Relaxed structures from a DFT study of gaseous SO2H2; name: dihydridodioxosulfur

They can include metastable forms and fragments. An ion may have rearranged or come apart. Learned potentials proposed many of the starting structures.

The neutral form of S(O)2H2 (2 H, 2 O and 1 S atoms, singlet), relaxed in ωB97X-D3(BJ):
5
pbc="F F F"
S 0.069 0.029 -0.024
O 1.024 -0.864 -0.602
O 0.313 1.428 0.142
H -0.303 -0.477 1.18
H -1.102 -0.116 -0.696

The cation of S(O)2H2 (2 H, 2 O and 1 S atoms, charge +1, doublet), relaxed in ωB97X-D3(BJ):
5
pbc="F F F"
S 0.078 -0.096 -0.051
O 1.062 -0.918 -0.62
O 0.24 1.431 0.156
H -0.269 -0.387 1.242
H -1.111 -0.03 -0.728

The anion of S(O)2H2 (2 H, 2 O and 1 S atoms, charge -1, doublet), relaxed in ωB97X-D3(BJ):
5
pbc="F F F"
S -0.126 -0.049 0.033
O 0.919 -0.936 -0.522
O 0.211 1.377 0.229
H -0.042 -0.487 1.462
H -0.961 0.095 -1.201
